Relaxed structures from a DFT study of RuCp2 adsorbed on bare monoclinic HfO2(001)

They can include metastable forms and reference structures, such as a clean host or a free molecule. Learned potentials proposed many of the starting structures, and made any amorphous part.

A slab (C10H10Hf32O64Ru), relaxed in r2SCAN+rVV10 with the first 24 atoms held:
117
Lattice="10.179 0 0 0 10.3684 0 0 0 31" pbc="T T F"
O 4.043 3.686 5
O 9.132 3.686 5
O 4.043 8.87 5
O 9.132 8.87 5
O 1.29 1.035 5.263
O 6.38 1.035 5.263
O 1.29 6.219 5.263
O 6.38 6.219 5.263
Hf 2.806 4.949 5.895
Hf 7.896 4.949 5.895
Hf 2.806 10.133 5.895
Hf 7.896 10.133 5.895
Hf 0.106 2.399 6.099
Hf 5.196 2.399 6.099
Hf 0.106 7.583 6.099
Hf 5.196 7.583 6.099
O 1.55 3.67 6.667
O 6.64 3.67 6.667
O 1.55 8.854 6.667
O 6.64 8.854 6.667
O 3.633 1.3 6.998
O 8.723 1.3 6.998
O 3.633 6.484 6.998
O 8.723 6.484 6.998
O 3.935 3.971 7.55
O 9.013 3.964 7.617
O 3.926 9.14 7.586
O 9.015 9.161 7.597
O 0.873 1.594 7.989
O 5.967 1.595 7.97
O 0.871 6.777 8.004
O 5.966 6.785 7.984
Hf 2.484 2.801 8.445
Hf 7.554 2.798 8.479
Hf 2.46 8.004 8.479
Hf 7.559 7.992 8.468
Hf 4.769 0.215 8.808
Hf 9.822 0.253 8.826
Hf 4.731 5.421 8.797
Hf 9.847 5.408 8.848
O 1.212 4.129 9.32
O 6.339 4.203 9.27
O 6.328 9.332 9.306
O 1.212 9.368 9.299
O 3.216 1.299 9.697
O 8.271 1.294 9.707
O 3.17 6.483 9.738
O 8.278 6.495 9.746
O 3.624 3.85 10.071
O 3.559 9.014 10.187
O 8.678 9.026 10.21
O 8.697 3.865 10.273
O 5.611 1.016 10.584
O 0.47 1.049 10.698
O 0.444 6.173 10.695
O 5.521 6.192 10.654
Hf 2.091 4.922 11.098
Hf 7.121 4.982 11.078
Hf 2.04 10.117 11.097
Hf 7.162 10.164 11.117
Hf 4.394 2.41 11.373
Hf 4.25 7.516 11.516
Hf 9.398 7.558 11.482
Hf 9.513 2.458 11.57
O 6.06 3.524 11.884
O 0.753 8.795 11.949
O 5.756 8.91 11.957
O 0.884 3.668 12.097
O 2.903 1.248 12.274
O 8.028 1.276 12.336
O 2.724 6.384 12.394
O 7.835 6.47 12.38
O 3.393 3.849 12.616
O 3.083 9.062 12.851
O 8.157 9.13 12.893
O 8.296 3.959 13.13
O 5.273 1.524 13.196
O 5.083 6.764 13.301
O 0.022 6.715 13.409
O 0.161 1.696 13.472
Hf 1.996 2.619 13.734
Hf 6.672 2.814 13.831
Hf 6.49 8.085 13.777
Hf 4.09 0.13 13.919
Hf 1.526 8.015 13.861
Hf 9.051 0.293 14.021
Hf 3.735 5.327 14.137
Hf 8.712 5.691 14.116
O 5.489 4.19 14.618
O 0.306 9.363 14.697
O 5.462 9.38 14.801
O 2.857 1.218 14.915
O 2.285 4.147 14.885
O 7.751 1.45 14.952
O 2.732 6.929 14.967
O 7.553 6.937 15
H 7.551 4.797 16.342
C 8.619 4.654 16.491
H 9.438 6.784 16.534
C 9.624 5.721 16.624
H 8.808 2.443 16.757
C 9.281 3.412 16.797
C 0.679 5.099 16.991
C 0.463 3.698 17.102
H 1.619 5.614 17.102
H 1.222 2.97 17.342
Ru 9.336 4.742 18.519
H 6.713 5.321 19.665
H 8.62 7.205 19.914
C 7.739 5.149 19.952
C 8.749 6.147 20.082
H 7.822 2.928 20.227
C 8.327 3.881 20.243
C 9.966 5.498 20.456
C 9.705 4.097 20.556
H 0.736 5.981 20.628
H 0.244 3.336 20.819

A slab (C10H10Hf32O64Ru), relaxed in r2SCAN+rVV10 with the first 24 atoms held:
117
Lattice="10.179 0 0 0 10.3684 0 0 0 31" pbc="T T F"
O 4.043 3.686 5
O 9.132 3.686 5
O 4.043 8.87 5
O 9.132 8.87 5
O 1.29 1.035 5.263
O 6.38 1.035 5.263
O 1.29 6.219 5.263
O 6.38 6.219 5.263
Hf 2.806 4.949 5.895
Hf 7.896 4.949 5.895
Hf 2.806 10.133 5.895
Hf 7.896 10.133 5.895
Hf 0.106 2.399 6.099
Hf 5.196 2.399 6.099
Hf 0.106 7.583 6.099
Hf 5.196 7.583 6.099
O 1.55 3.67 6.667
O 6.64 3.67 6.667
O 1.55 8.854 6.667
O 6.64 8.854 6.667
O 3.633 1.3 6.998
O 8.723 1.3 6.998
O 3.633 6.484 6.998
O 8.723 6.484 6.998
O 3.925 3.966 7.592
O 9.016 3.969 7.592
O 3.916 9.147 7.62
O 9.014 9.15 7.586
O 0.868 1.608 7.987
O 5.961 1.602 7.993
O 0.875 6.791 7.982
O 5.968 6.78 7.984
Hf 2.46 2.82 8.472
Hf 7.549 2.824 8.471
Hf 2.446 8.011 8.496
Hf 7.56 7.992 8.467
Hf 4.754 0.236 8.824
Hf 9.815 0.248 8.811
Hf 4.739 5.424 8.809
Hf 9.84 5.426 8.815
O 1.232 4.185 9.299
O 6.317 4.183 9.293
O 6.32 9.349 9.294
O 1.226 9.389 9.301
O 3.197 1.31 9.701
O 8.256 1.324 9.728
O 3.215 6.516 9.718
O 8.298 6.506 9.718
O 3.578 3.852 10.211
O 8.669 3.866 10.2
O 8.698 9.057 10.191
O 3.576 9.065 10.291
O 0.42 1.029 10.632
O 0.499 6.232 10.624
O 5.562 6.188 10.649
O 5.522 0.973 10.683
Hf 7.136 4.945 11.114
Hf 2.042 4.957 11.129
Hf 7.132 10.121 11.114
Hf 2.035 10.23 11.113
Hf 4.284 2.353 11.484
Hf 9.378 2.384 11.48
Hf 4.374 7.559 11.471
Hf 9.463 7.592 11.46
O 5.897 3.57 11.939
O 5.976 8.726 11.948
O 0.742 3.657 11.955
O 0.91 8.811 11.988
O 2.657 1.424 12.236
O 2.887 6.45 12.334
O 7.984 6.423 12.31
O 7.884 1.226 12.362
O 3.131 3.93 12.905
O 8.225 3.884 12.909
O 8.334 9.056 12.876
O 0.072 1.521 13.283
O 0.19 6.739 13.253
O 5.238 6.731 13.316
O 3.227 9.225 13.252
O 5.138 1.495 13.362
Hf 1.635 2.703 13.777
Hf 6.625 2.812 13.805
Hf 6.853 7.847 13.782
Hf 1.562 8.084 13.879
Hf 9.204 5.343 13.991
Hf 3.922 5.462 14.019
Hf 8.977 0.266 14.055
Hf 4.199 0.147 14.471
O 5.433 4.174 14.646
O 0.472 4.109 14.682
O 5.911 9.312 14.707
O 0.298 9.367 14.739
O 2.728 1.48 14.911
O 7.951 6.551 14.929
O 2.666 6.686 14.933
O 7.778 1.579 14.959
H 3.636 8.499 15.606
H 4.946 2.359 15.845
C 3.658 8.825 16.642
C 4.936 2.043 16.877
H 1.597 9.608 17.038
H 6.979 1.236 17.242
H 5.676 8.041 17.218
H 2.878 2.702 17.447
C 2.543 9.263 17.429
C 4.717 8.428 17.523
C 6.018 1.514 17.644
C 3.837 2.309 17.748
Ru 4.283 0.175 17.81
C 2.926 9.155 18.795
C 4.258 8.634 18.853
C 5.582 1.448 18.999
C 4.241 1.944 19.064
H 2.319 9.434 19.643
H 6.159 1.076 19.832
H 4.826 8.452 19.752
H 3.633 2.01 19.954
